Relaxed surfaces of La13Nd6O28 (R-3m)

Miller indices refer to the conventional cell with roughly a = 3.9 Å, c = 174.7 Å. A slab's termination, or an adsorbate's site, needn't be the most stable one. Unless it was free, the lattice is the bulk crystal's, which may come from another functional.

A (01-18) slab (52 La, 24 Nd and 112 O atoms), relaxed in r2SCAN with the first 70 atoms held:
188
Lattice="3.8937 0 0 0 58.6875 0 0 0 28.9919" pbc="T T F"
Nd 0 2.892 12.127
O 1.947 39.434 12.106
O 1.947 54.055 12.098
O 1.947 10.539 12.175
La 0 18.213 12.228
O 1.947 25.186 12.171
La 1.947 27.627 12.55
O 0 20.654 12.606
O 0 35.429 12.622
O 0 49.874 12.587
O 0 6.532 12.691
Nd 1.947 43.072 12.67
La 1.947 58.361 12.765
O 1.947 45.439 13.037
La 0 52.298 12.963
O 1.947 2.097 13.141
Nd 0 8.899 13.058
O 1.947 16.542 13.106
O 1.947 31.317 13.122
La 0 24.344 13.178
La 1.947 33.758 13.501
O 0 12.537 13.623
O 0 26.785 13.557
O 0 41.432 13.553
Nd 1.947 49.078 13.601
O 0 56.604 13.63
La 1.947 5.689 13.698
Nd 0 14.904 13.99
O 1.947 51.445 13.968
O 1.947 8.109 14.073
O 1.947 22.662 14.055
La 0 30.475 14.129
O 1.947 37.34 14.056
La 1.947 39.76 14.431
O 0 32.916 14.507
O 0 47.439 14.484
La 1.947 55.071 14.53
O 0 4.015 14.576
La 1.947 11.694 14.629
O 0 18.538 14.553
La 0 20.979 14.932
O 1.947 14.114 15.005
O 1.947 28.792 15.006
O 1.947 43.345 14.987
O 1.947 0.009 15.092
Nd 0 36.55 15.071
O 0 38.918 15.438
La 1.947 45.766 15.362
O 0 53.538 15.43
Nd 1.947 2.376 15.459
O 0 10.022 15.508
O 0 24.669 15.504
La 1.947 17.696 15.56
O 1.947 20.138 15.939
La 0 27.11 15.882
O 1.947 49.357 15.919
O 1.947 6.015 16.024
O 1.947 34.912 15.954
Nd 0 42.555 16.002
La 0 57.844 16.098
La 1.947 51.781 16.295
Nd 1.947 8.382 16.391
O 0 16.025 16.438
O 0 44.923 16.369
O 0 1.581 16.474
La 1.947 23.827 16.511
O 0 30.8 16.454
La 0 33.241 16.833
O 1.947 26.269 16.889
O 1.947 40.915 16.885
La 1.947 56.3 7.56
O 0 19.624 8.002
La 1.947 12.786 8.068
O 1.947 58.429 8.147
O 1.947 14.825 8.283
La 0 21.998 8.299
O 1.947 44.265 8.31
O 0 48.014 8.342
O 0 24.341 8.445
La 1.947 46.568 8.544
O 0 4.855 8.594
Nd 0 37.564 8.566
O 0 11.375 8.727
O 0 39.651 8.713
O 0 56.143 8.687
La 1.947 18.69 8.902
Nd 1.947 3.683 9.012
O 1.947 29.611 9.007
O 1.947 36.262 9.08
O 1.947 21.458 9.221
La 0 28.392 9.339
O 1.947 7.477 9.383
Nd 0 43.5 9.357
La 1.947 52.642 9.391
La 0 0.034 9.48
O 0 2.303 9.706
O 0 45.753 9.743
O 1.947 50.573 9.734
Nd 1.947 9.658 9.828
La 1.947 24.722 9.827
O 0 32.247 9.838
O 0 17.099 10.044
O 1.947 27.002 10.05
La 0 6.514 10.184
La 0 34.474 10.216
Nd 0 49.243 10.176
O 1.947 12.964 10.289
O 0 53.058 10.446
Nd 1.947 15.431 10.52
O 1.947 41.956 10.506
La 1.947 31.262 10.624
O 0 8.967 10.75
O 0 37.719 10.753
O 1.947 56.907 10.82
O 0 23.097 10.938
La 0 40.332 10.894
O 1.947 19.145 11.128
O 1.947 47.898 11.147
O 1.947 4.419 11.162
O 1.947 33.762 11.151
La 0 55.48 11.156
La 0 12.25 11.346
O 0 29.169 11.573
O 0 14.589 11.651
La 1.947 21.53 11.662
O 0 43.856 11.686
O 0 0.502 11.77
Nd 1.947 37.138 11.806
La 0 46.19 11.975
O 1.947 55.977 16.746
O 1.947 12.199 16.902
Nd 0 48.547 16.885
La 0 5.132 17.067
Nd 1.947 14.538 17.238
O 0 50.928 17.341
O 0 36.865 17.414
O 0 22.166 17.5
La 1.947 29.957 17.488
O 1.947 3.552 17.603
O 0 7.529 17.594
La 0 39.214 17.695
La 0 11.336 17.89
O 1.947 32.333 17.919
O 1.947 17.192 18.022
O 1.947 47.033 17.962
La 0 54.594 17.979
O 0 42.628 18.321
O 0 58.255 18.348
O 1.947 9.598 18.424
O 0 13.8 18.387
La 1.947 20.42 18.437
O 1.947 53.106 18.421
Nd 1.947 36.057 18.522
O 0 28.518 18.55
Nd 0 1.99 18.741
O 1.947 24.275 18.768
O 1.947 38.497 18.756
La 0 45.033 18.784
O 0 34.354 19.036
La 0 16.999 19.076
O 0 19.188 19.07
Nd 1.947 41.878 19.212
O 0 48.907 19.224
La 1.947 26.46 19.308
La 1.947 57.539 19.531
Nd 0 8.593 19.626
O 1.947 44.122 19.602
La 0 51.295 19.631
O 0 4.419 19.685
O 0 55.947 19.688
O 1.947 1.141 19.769
La 0 23.264 19.822
O 1.947 30.316 19.89
O 1.947 21.902 20.119
Nd 1.947 48.203 20.071
O 0 11.338 20.163
La 1.947 32.871 20.151
O 0 25.743 20.299
O 0 40.167 20.258
O 1.947 7.3 20.367
O 1.947 14.776 20.488
O 1.947 50.479 20.513
La 1.947 5.13 20.575
Nd 0 13.544 20.594
La 0 29.693 20.744
O 1.947 36.67 20.764
La 1.947 38.709 20.966
O 0 31.912 21.089

A (10-11) slab (52 La, 24 Nd and 112 O atoms), relaxed in r2SCAN with the first 80 atoms held:
188
Lattice="3.8937 0 0 -1.9468 58.0054 0 0 0 29.4858" pbc="T T F"
La 1.947 48.983 12.109
La 1.947 42.907 12.227
O 1.947 46.534 12.157
La 1.947 36.834 12.345
O 1.947 40.458 12.274
O 1.947 34.364 12.392
O 1.947 28.161 12.513
La 1.947 30.631 12.465
O 1.947 21.958 12.633
La 1.947 24.428 12.585
Nd 1.947 18.281 12.704
Nd 1.947 12.205 12.822
O 1.947 15.886 12.751
Nd 1.947 6.128 12.94
O 1.947 9.81 12.868
O 1.947 3.733 12.986
La 1.947 0.065 13.057
O 0 54.403 13.128
O 0 48.326 13.246
Nd 0 52.008 13.175
Nd 0 45.931 13.292
Nd 0 39.855 13.41
O 0 42.25 13.364
La 0 33.708 13.529
O 0 36.178 13.481
La 0 27.505 13.65
O 0 29.975 13.602
O 0 23.772 13.722
O 0 17.678 13.84
La 0 21.302 13.77
La 0 15.229 13.888
La 0 9.153 14.005
O 0 11.602 13.958
La 0 3.067 14.123
O 0 5.52 14.076
O 1.947 56.716 14.208
O 1.947 50.545 14.327
O 1.947 44.467 14.445
O 1.947 38.394 14.563
O 1.947 32.202 14.683
O 1.947 25.999 14.803
O 1.947 19.807 14.923
O 1.947 13.734 15.041
O 1.947 7.656 15.159
O 1.947 1.485 15.278
O 0 52.682 15.41
La 0 55.134 15.363
O 0 46.599 15.528
La 0 49.048 15.48
O 0 40.523 15.646
La 0 42.972 15.598
La 0 36.899 15.716
La 0 30.696 15.836
O 0 34.429 15.764
O 0 28.226 15.884
O 0 22.023 16.004
La 0 24.493 15.956
O 0 15.951 16.122
Nd 0 18.346 16.076
O 0 9.875 16.24
Nd 0 12.271 16.193
Nd 0 6.194 16.311
La 0 0.131 16.429
O 0 3.799 16.357
Nd 1.947 52.073 16.546
O 1.947 54.468 16.5
O 1.947 48.391 16.617
O 1.947 42.316 16.735
Nd 1.947 45.996 16.664
Nd 1.947 39.921 16.782
La 1.947 33.774 16.901
O 1.947 36.243 16.853
La 1.947 27.571 17.021
O 1.947 30.041 16.973
La 1.947 21.367 17.141
O 1.947 23.838 17.093
O 1.947 17.743 17.211
O 1.947 11.667 17.329
La 1.947 15.295 17.259
La 1.947 9.219 17.377
La 0 53.994 8.092
La 0 49.049 8.33
O 1.947 38.167 8.472
O 1.947 44.192 8.455
O 0 51.822 8.554
O 1.947 25.77 8.713
La 0 43.106 8.691
O 1.947 13.537 8.861
La 0 30.781 8.87
O 0 33.151 8.881
O 1.947 7.371 9.012
La 0 36.888 9.003
O 0 20.821 9.134
O 0 46.97 9.157
Nd 0 18.417 9.308
La 0 24.536 9.286
O 0 28.556 9.314
O 1.947 54.021 9.34
O 1.947 0.943 9.386
O 0 10.019 9.416
O 1.947 49.256 9.425
O 0 3.838 9.468
Nd 0 12.267 9.502
Nd 0 6.327 9.647
O 0 16.236 9.583
O 0 41.13 9.681
La 0 0.016 9.782
O 1.947 30.759 9.944
Nd 1.947 45.968 9.899
O 1.947 35.878 10.025
Nd 1.947 39.779 10.035
Nd 1.947 51.64 10.006
La 1.947 27.539 10.114
La 1.947 33.475 10.245
O 1.947 18.447 10.325
O 1.947 23.517 10.317
La 1.947 3.288 10.447
La 1.947 9.26 10.402
La 1.947 15.14 10.353
La 1.947 21.125 10.456
O 1.947 11.623 10.723
O 1.947 5.427 10.846
O 0 44.264 10.886
O 0 38.272 10.992
O 0 50.54 11.211
O 0 56.575 11.218
O 0 25.859 11.292
O 0 32.16 11.621
O 0 13.727 11.785
O 0 7.499 11.9
O 0 19.774 11.89
La 1.947 55.009 11.922
O 1.947 52.682 11.985
O 0 1.014 12.104
O 0 57.188 17.381
O 1.947 5.519 17.501
La 1.947 3.193 17.564
O 0 38.427 17.596
O 0 50.703 17.585
O 0 44.474 17.7
O 0 26.042 17.865
O 0 32.342 18.194
O 0 1.626 18.268
O 0 7.661 18.275
O 0 19.929 18.494
O 0 13.938 18.6
O 1.947 52.774 18.64
O 1.947 46.579 18.763
La 1.947 37.077 19.03
La 1.947 54.914 19.039
La 1.947 43.062 19.133
La 1.947 48.941 19.084
La 1.947 24.726 19.241
O 1.947 34.685 19.169
O 1.947 39.755 19.161
La 1.947 30.662 19.371
Nd 1.947 6.561 19.48
Nd 1.947 18.422 19.45
O 1.947 22.323 19.461
O 1.947 27.443 19.542
Nd 1.947 12.233 19.587
La 1.947 0.18 19.703
O 0 17.072 19.805
Nd 0 51.874 19.838
O 0 41.965 19.903
Nd 0 45.935 19.984
O 0 54.364 20.018
O 1.947 4.181 20.145
O 1.947 8.945 20.061
O 0 48.183 20.069
O 1.947 57.259 20.1
O 0 29.646 20.172
La 0 33.665 20.2
Nd 0 39.784 20.178
O 0 11.232 20.329
O 0 37.38 20.351
La 0 21.313 20.483
O 1.947 50.831 20.474
O 0 25.05 20.604
La 0 27.421 20.616
O 1.947 44.664 20.625
La 0 15.095 20.795
O 1.947 32.431 20.773
O 0 6.379 20.932
O 1.947 14.01 21.031
O 1.947 20.034 21.014
La 0 9.153 21.156
La 0 4.207 21.394
